Relaxed structures: amorphous C53B47 at 2.710 g/cm³

A learned potential made each cell by melting and quenching, and DFT then relaxed it at 0 K.

A cell of the glass, at a fixed density (B46C52), relaxed in r2SCAN+rVV10:
98
Lattice="8.8254 0 0 0 8.8254 0 0 0 8.8254" pbc="T T T"
B 7.687 5.228 0.093
C 0.386 4.832 0.156
B 2.206 1.733 0.578
C 8.283 2.16 0.67
B 3.8 7.299 0.901
C 4.836 4.558 1.041
B 3.297 4.675 0.971
C 0.79 2.238 1.126
B 5.861 2.216 1.06
C 4.982 0.78 1.154
B 1.095 3.809 1.181
B 2.106 7.809 1.17
B 5.631 5.846 1.487
C 8.507 7.982 1.509
C 5.842 8.452 1.525
C 7.301 1.886 1.593
C 7.152 5.508 1.601
C 5 7.307 1.939
C 2.838 1.709 2.002
C 5.403 3.502 2.031
B 8.319 6.5 2.002
B 1.382 1.151 2.061
C 2.273 4.269 2.111
C 1.039 8.455 2.131
C 3.972 0.787 2.342
B 6.885 4.172 2.406
B 7.176 8.498 2.378
B 3.645 8.063 2.57
C 2.885 3.062 2.842
C 7.434 1.212 2.881
C 4.431 3.117 3.201
B 1.952 5.438 3.152
C 0.477 6.263 3.289
B 5.529 6.652 3.296
B 4.634 1.585 3.515
C 7.875 3.912 3.615
B 1.355 7.711 3.567
B 0.336 2.842 3.666
C 6.778 7.587 3.718
C 2.935 7.51 3.844
C 8.586 1.42 3.892
C 1.926 2.862 4.09
C 4.674 5.662 4.145
C 3.045 6.013 4.137
B 6.729 1.743 4.223
B 4.495 4.146 4.312
B 8.632 5.124 4.272
B 7.937 6.763 4.253
C 2.245 1.515 4.637
C 6.952 3.254 4.601
B 0.965 0.593 4.69
B 5.793 8.289 4.743
C 5.389 0.965 4.753
B 3.599 0.86 5.083
C 3.435 8.124 5.215
B 8.173 1.656 5.434
B 2.281 3.706 5.385
C 0.962 8.133 5.489
C 5.051 6.043 5.585
C 3.789 3.941 5.687
C 7.925 6.097 5.696
C 4.819 7.516 5.656
C 6.476 3.881 5.8
C 0.066 4.881 5.773
B 2.516 5.993 5.808
C 2.276 7.657 6.103
B 5.095 1.455 6.241
B 8.036 3.656 6.177
C 1.435 4.793 6.247
B 6.511 5.477 6.187
B 8.541 7.494 6.211
C 4.002 5.321 6.352
C 4.131 2.825 6.611
B 0.13 2.45 6.765
B 5.639 3.009 6.824
C 1.548 3.095 6.926
B 7.998 1.048 6.982
B 4.992 7.863 7.122
B 2.856 2.255 7.209
B 6.397 1.604 7.447
C 5.323 0.48 7.532
C 7.986 8.324 7.453
C 3.7 5.749 7.647
B 2.225 8.332 7.585
C 6.516 5.542 7.849
B 1.502 4.377 7.863
B 6.523 8.171 7.895
C 2.756 0.977 8.148
B 7.818 2.45 8.073
C 5.848 6.855 8.177
C 4.331 6.912 8.276
C 6.229 2.863 8.372
B 5.737 4.332 8.528
C 2.725 5.151 8.482
B 4.251 0.713 8.606
C 1.424 7.509 8.617
B 1.407 5.991 8.735
B 8.781 8.034 8.785

A cell of the glass, at a fixed density (B48C54), relaxed in r2SCAN+rVV10:
102
Lattice="8.9435 0 0 0 8.9435 0 0 0 8.9435" pbc="T T T"
C 5.097 1.025 0.139
B 8.321 4.923 0.119
C 0.279 6.15 0.191
C 1.664 5.772 0.382
B 8.939 8.88 0.39
C 6.31 7.473 0.531
C 1.754 0.26 0.564
C 3.278 2.263 0.635
B 3.778 3.697 0.603
B 4.115 6.051 0.558
B 2.454 7.829 0.984
B 7.819 2.213 1.137
C 8.484 3.715 1.147
B 6.969 4.341 1.076
C 4.976 7.218 1.181
C 2.021 4.765 1.265
B 2.188 1.523 1.466
B 4.756 1.773 1.52
C 3.538 4.878 1.536
B 7.26 7.924 1.637
B 1.017 3.649 1.672
B 0 6.69 1.722
C 8.796 8.176 1.722
B 5.898 2.946 2.129
B 4.237 8.157 2.209
C 7.066 1.831 2.418
C 6.255 4.401 2.391
C 1.4 2.338 2.527
C 2.718 7.671 2.453
C 4.65 0.658 2.689
B 8.055 4.506 2.706
B 6.213 0.575 2.776
C 3.807 5.235 2.983
C 8.844 5.869 2.991
B 0.177 1.464 3.062
C 6.711 8.095 3.056
C 0.24 8.81 3.056
B 5.429 5.485 3.186
C 5.524 7.124 3.236
B 1.406 5.565 3.345
C 2.765 6.413 3.291
B 1.859 8.544 3.443
C 7.902 2.183 3.729
B 2.154 3.014 3.738
B 3.811 1.145 3.849
C 8.037 8.175 3.926
C 8.043 3.626 4.022
B 3.4 4.231 4.089
B 8.437 6.714 4.26
C 3.491 2.566 4.435
C 1.739 4.429 4.402
C 2.778 0.116 4.644
C 4.824 7.339 4.588
C 6.041 5.28 4.677
B 3.116 7.125 4.735
C 7.373 1.429 4.852
B 0.45 3.766 4.875
C 7.08 4.333 5.009
C 7.907 0.115 5.073
B 4.3 8.63 5.109
B 4.182 3.674 5.495
C 5.628 6.45 5.498
C 6.457 1.852 5.749
B 2.616 5.021 5.708
B 5.975 3.336 5.786
C 8.37 6.208 5.847
B 2.36 0.771 6.002
B 3.09 2.407 6.036
C 2.379 6.595 6.042
B 0.789 7.026 5.984
C 8.017 4.824 6.129
B 0.117 8.7 6.087
B 6.902 6.981 6.322
C 0.168 3.678 6.416
B 7.263 8.602 6.384
C 4.741 0.197 6.526
B 1.588 3.052 6.744
C 6.181 0.776 6.763
C 1.224 0.431 6.94
B 3.094 3.907 6.859
C 3.752 1.238 6.961
C 5.381 6.608 7.044
B 8.345 7.466 7.034
B 5.234 3.901 7.141
C 8.187 3.005 7.239
B 7.101 4.105 7.292
B 3.072 7.103 7.395
C 4.531 7.87 7.433
C 1.178 1.866 7.646
C 8.717 1.977 7.947
C 4.149 4.046 8.1
B 5.087 5.406 8.115
B 1.265 8.43 8.178
B 6.455 1.004 8.282
C 3.931 1.477 8.335
B 6.516 6.496 8.268
C 0.143 7.39 8.337
C 6.809 5.01 8.593
B 2.248 1.464 8.675
C 7.97 1.188 8.881
C 2.717 6.677 8.862
B 5.098 8.394 8.879

A cell of the glass, at a fixed density (B46C52), relaxed in r2SCAN+rVV10:
98
Lattice="8.8254 0 0 0 8.8254 0 0 0 8.8254" pbc="T T T"
B 0.275 3.743 0.001
B 5.14 4.35 0.032
B 6.765 6.792 0.164
B 6.967 0.558 0.284
B 2.003 4.502 0.482
C 3.404 8.648 0.457
B 0.519 6.748 0.597
C 7.748 4.347 0.718
C 5.38 7.199 0.773
C 1.575 1.317 0.879
B 4.354 5.925 0.867
B 1.542 2.895 1.187
B 7.113 3.003 1.226
C 4.526 3.149 1.172
C 7.941 6.705 1.204
C 1.416 5.74 1.416
C 3.112 3.514 1.666
C 6.819 0.244 1.846
B 2.613 6.651 1.83
C 2.882 8.24 1.781
C 7.861 5.32 1.908
B 8.071 8.057 2.019
C 1.797 0.482 2.12
C 5.686 2.968 2.087
B 5.448 6.26 2.121
B 5.557 8.115 2.124
B 6.871 1.754 2.421
C 3.838 5.934 2.441
C 0.715 3.38 2.481
C 0.46 5.025 2.543
C 4.113 8.537 2.702
C 6.562 5.302 2.753
C 0.495 8.721 2.778
B 3.474 4.488 2.891
C 8.39 2.569 2.994
B 2.197 2.914 3.048
C 2.43 1.263 3.291
B 5.704 4.101 3.343
B 4.583 7.112 3.349
B 8.366 1.107 3.366
C 3.884 0.837 3.5
B 5.778 2.391 3.587
B 6.367 6.442 3.745
C 0.653 5.509 4.102
C 1.115 8.204 4.109
C 2.725 3.805 4.265
C 2.025 0.435 4.439
C 7.42 7.31 4.444
C 4.757 1.546 4.455
B 4.166 4.293 4.528
B 8.059 2.733 4.599
B 1.594 6.732 4.589
B 8.387 8.45 4.6
C 6.623 3.367 4.704
C 5.083 6.628 4.685
B 1.3 4.247 4.804
C 7.655 1.007 5.019
B 8.328 6.17 4.994
B 3.756 2.68 5.231
B 6.066 0.808 5.294
B 6.136 7.479 5.333
C 0.443 3.24 5.642
B 4.171 5.933 5.736
B 2.694 0.45 5.794
C 2.601 6.576 5.79
C 6.069 3.799 5.901
C 4.618 3.978 5.979
C 2.856 1.947 6.297
B 1.313 2.146 6.339
B 8.456 0.356 6.395
C 5.862 8.523 6.447
C 3.002 7.95 6.489
C 8.166 6.293 6.607
C 8.473 3.717 6.928
B 1.951 5.547 6.863
B 0.311 5.16 6.983
B 6.992 4.145 7.069
C 8.58 7.742 7.066
B 4.481 7.808 7.111
C 4.877 6.238 7.155
C 0.37 1.384 7.33
B 6.558 6.141 7.4
B 3.981 3.925 7.454
B 3.302 1.967 7.737
B 7.074 8.072 7.683
B 2.19 8.266 7.788
B 5.634 0.297 7.88
C 8.489 2.548 7.959
C 2.777 4.867 7.95
C 5.888 1.782 8.217
C 4.109 5.51 8.245
C 0.807 7.765 8.253
B 0.914 0.555 8.528
B 4.663 2.69 8.498
C 6.651 4.783 8.512
C 2.657 0.89 8.668
C 7.245 2.044 8.736
C 4.588 8.16 8.77

A cell of the glass, at a fixed density (B48C54), relaxed in r2SCAN+rVV10:
102
Lattice="8.9435 0 0 0 8.9435 0 0 0 8.9435" pbc="T T T"
C 1.312 2.705 0.015
C 8.183 4.461 0.025
B 2.494 4.106 0.055
C 1.726 5.542 0.058
C 0.293 8.391 0.112
B 7 3.35 0.177
C 7.671 1.729 0.274
B 2.611 0.062 0.355
B 7.925 0.128 0.381
C 4.936 1.114 0.514
B 6.652 6.673 0.46
C 8.027 5.896 0.554
B 2.685 2.559 0.748
C 3.467 1.272 0.824
B 4.228 7.152 0.802
C 6.771 8.176 0.778
B 0.011 2.536 0.886
B 5.033 4.476 1.064
B 6.203 1.816 1.156
C 2.825 7.713 1.306
B 2.053 6.27 1.423
B 5.642 8.928 1.426
C 6.179 3.441 1.577
C 5.222 6.102 1.552
B 0.997 8.074 1.557
B 3.235 3.925 1.738
C 8.358 5.994 2.024
B 2.92 1.24 2.39
C 8.777 2.874 2.411
C 2.674 5.254 2.444
C 0.461 6.807 2.362
B 7.388 3.762 2.529
B 4.266 5.105 2.503
C 1.381 0.414 2.569
C 6.281 0.996 2.677
B 2.687 8.448 2.717
B 0.069 1.197 2.835
B 6.127 6.304 2.81
C 3.085 2.744 2.943
C 5.251 8.754 2.919
C 7.432 5.3 3.037
B 5.969 2.545 3.072
C 7.627 0.549 3.178
C 3.865 0.147 3.363
B 0.86 3.078 3.387
C 4.392 2.899 3.706
C 6.017 7.615 3.685
C 4.749 4.301 3.809
B 2.093 4.896 3.787
B 0.76 7.009 3.829
B 7.46 8.159 3.823
C 2.087 3.357 4.121
B 7.819 1.334 4.528
C 6.952 2.603 4.474
C 7.8 5.212 4.539
C 3.816 0.687 4.748
C 1.528 5.983 4.674
C 8.594 7.66 4.704
C 4.587 1.908 4.765
B 5.264 4.919 5.091
B 7.767 3.682 5.186
B 8.922 6.097 5.163
B 2.366 7.132 5.184
B 5.687 7.53 5.294
B 4.001 6.808 5.441
B 5.885 2.053 5.517
C 6.736 5.01 5.494
B 2.588 0.693 5.72
C 8.693 0.977 5.698
B 2.451 3.24 5.676
B 4.348 8.47 5.765
C 0.258 8.57 5.751
C 1.766 8.331 5.897
C 4.175 5.435 6.104
B 8.224 7.318 6.267
C 8.523 3.348 6.482
C 3.221 4.367 6.451
C 2.454 1.953 6.562
C 6.665 7.358 6.633
B 5.855 8.761 6.587
C 8.893 1.924 6.798
B 7.051 4.297 6.829
C 6.3 1.284 6.895
B 0.31 5.876 6.915
B 3.749 2.553 7.104
C 5.313 2.415 7.2
C 4.33 8.556 7.329
C 8.592 4.521 7.395
B 1.777 7.902 7.416
B 7.629 1.588 7.649
B 4.675 5.874 7.598
B 1.284 1.678 7.704
C 5.994 3.612 7.825
C 3.528 3.956 7.832
C 1.409 6.392 7.817
C 6.061 6.982 7.942
B 4.918 0.911 7.956
C 4.548 7.309 8.172
C 1.427 0.163 8.316
C 4.844 4.519 8.388
B 0.084 6.881 8.716
B 0.719 4.19 8.853

A cell of the glass, at a fixed density (B46C52), relaxed in r2SCAN+rVV10:
98
Lattice="8.8254 0 0 0 8.8254 0 0 0 8.8254" pbc="T T T"
C 3.006 3.465 0.076
B 6.953 4.08 0.117
C 5.556 0.224 0.229
B 1.08 4.957 0.294
B 4.475 3.206 0.44
B 0.661 0.643 0.596
C 6.759 6.91 0.774
B 3.517 6.366 0.885
C 2.612 7.67 0.865
C 1.834 1.476 1.035
C 1.896 3.887 0.971
B 7.342 1.838 1.125
B 1.107 7.245 1.17
C 6.538 0.528 1.307
B 1.016 2.728 1.368
C 0.591 5.868 1.438
B 7.479 8.158 1.36
C 6.885 4.557 1.588
C 0.135 8.413 1.623
C 6.601 5.993 1.944
C 8.449 2.495 2.04
C 4.774 3.115 1.962
B 1.88 5.002 2.189
C 3.42 5.516 2.17
B 8.154 5.604 2.286
C 2.662 8.316 2.314
B 2.492 1.026 2.353
B 7.96 3.865 2.455
B 6.012 0.825 2.728
B 4.076 4.252 2.672
B 6.065 3.721 2.752
B 1.09 8.177 2.818
C 4.233 6.539 2.854
C 5.46 2.224 2.979
C 3.789 7.807 3.086
C 5.646 6.144 3.175
B 0.183 2.115 3.428
B 4.085 2.694 3.495
C 1.353 4.431 3.626
C 2.752 1.911 3.651
C 8.677 4.724 3.689
C 1.489 2.875 3.931
C 5.738 4.763 3.931
C 6.165 8.715 3.991
B 6.416 7.196 4.052
B 8.471 6.417 4.178
C 0.675 7.63 4.233
B 4.715 8.334 4.192
C 4.395 4.195 4.331
C 8.23 1.284 4.473
B 0.472 0.265 4.837
C 1.943 5.259 4.772
B 6.831 0.928 4.886
C 2.864 1.044 4.936
C 7.913 4.031 4.861
B 1.785 6.784 4.883
B 3.441 5.222 4.966
C 6.712 4.928 5.12
C 7.249 6.357 5.083
B 3.436 8.514 5.175
B 7.872 2.533 5.317
B 1.364 2.755 5.51
C 1.511 1.154 5.676
B 4.285 3.351 5.694
B 4.651 7.521 5.901
C 0.091 3.641 6.044
C 2.804 7.388 5.991
C 3.924 6.19 6.056
C 6.623 1.885 6.238
B 1.632 4.468 6.168
C 2.859 3.28 6.312
B 2.964 1.685 6.428
B 7.058 7.091 6.423
B 6.297 4.42 6.531
C 5.553 3.014 6.654
C 5.786 7.836 6.848
B 1.286 0.383 6.968
B 8.604 4.551 7.232
C 1.942 7.789 7.155
B 6.41 0.33 7.354
C 3.963 5.567 7.409
B 7.792 2.009 7.474
B 0.849 6.765 7.453
C 8.239 7.37 7.506
B 3.051 4.264 7.574
C 1.139 5.243 7.58
C 7.156 4.97 7.714
C 7.936 8.722 7.652
C 3.415 0.943 7.78
C 0.099 0.918 7.868
C 5.485 2.747 8.196
B 4.826 1.273 8.331
B 7.229 6.408 8.254
B 2.819 8.409 8.308
C 4.369 6.329 8.479
B 5.469 7.489 8.547
C 6.986 2.595 8.651
B 2.814 1.936 8.804

A cell of the glass, at a fixed density (B48C54), relaxed in r2SCAN+rVV10:
102
Lattice="8.9435 0 0 0 8.9435 0 0 0 8.9435" pbc="T T T"
C 7.419 6.956 0.004
B 3.358 5.682 0.059
B 1.194 6.821 0.117
C 7.116 1.55 0.201
B 8.613 5.838 0.169
B 6.081 6.065 0.254
C 3.118 2.212 0.42
C 0.335 8.837 0.491
C 2.49 0.894 0.641
B 5.091 3.888 0.713
B 7.938 8.141 0.842
B 0.681 2.538 0.861
C 4.332 2.589 0.859
C 2.375 6.426 0.955
C 1.065 1.008 1.215
C 4.781 0.311 1.34
C 1.369 3.898 1.322
B 8.603 4.201 1.346
B 1 5.596 1.389
B 7.099 1.249 1.712
C 5.591 5.931 1.741
C 4.923 1.758 1.928
B 3.246 8.898 1.857
C 5.002 4.655 2.102
C 2.767 7.393 2.101
B 5.844 8.345 2.05
C 7.302 8.757 2.19
C 6.273 2.224 2.499
B 2.101 4.699 2.455
B 6.317 3.766 2.642
C 5.452 7.01 2.637
B 1.394 0.864 2.747
C 7.816 4.343 2.735
C 3.675 4.899 2.916
C 1.068 5.777 3.003
B 3.77 6.566 2.993
B 3.982 1.862 3.247
C 2.868 0.884 3.266
B 1.751 7.134 3.297
C 8.107 8.262 3.301
B 6.548 6.255 3.646
B 8.663 5.459 3.672
B 0.451 8.916 3.766
C 7.765 7.054 3.949
B 6.041 2.411 4.044
B 3.342 3.825 3.997
B 8.36 3.726 4.15
B 4.982 6.996 4.145
C 0.699 2.901 4.419
B 5.749 3.999 4.449
C 4.516 2.863 4.549
C 2.052 3.294 4.643
B 3.969 5.747 4.622
C 1.526 8.05 4.553
B 2.67 0.287 4.766
C 5.668 5.534 4.782
C 7.061 3.274 5.007
C 0.546 1.627 5.059
B 8.486 6.703 5.227
C 5.109 8.056 5.246
C 4.073 0.111 5.517
B 8.87 4.988 5.469
C 8.278 1.004 5.555
B 6.954 1.783 5.551
C 0.918 7.325 5.74
C 1.772 1.276 5.761
C 2.504 2.637 5.878
C 3.999 2.578 6.035
C 3.347 6.208 6.032
C 6.197 5.757 6.233
B 1.808 6.125 6.153
C 7.702 5.865 6.339
B 4.018 7.624 6.39
C 4.48 1.215 6.483
B 5.763 7.331 6.494
C 8.174 8.924 6.49
B 6.928 3.308 6.603
C 1.074 4.886 6.562
B 6.656 8.758 6.706
C 5.958 1.235 6.78
C 0.226 7.925 6.981
B 1.886 3.676 7.07
B 4.391 3.752 7.101
C 5.834 4.404 7.145
B 1.483 1.204 7.263
B 8.656 4.958 7.334
B 3.904 5.578 7.339
B 3.7 0.116 7.442
C 8.208 3.348 7.521
B 8.152 6.836 7.568
B 0.663 2.532 7.907
B 4.902 7.814 7.99
C 3.189 4.329 8.052
C 2.345 0.252 8.216
C 6.13 1.124 8.3
C 1.109 8.289 8.323
C 4.574 6.42 8.498
C 6.146 4.556 8.67
C 5.129 0.178 8.842
B 7.683 4.303 8.789
B 8.169 2.639 8.906
B 2.149 3.338 8.854
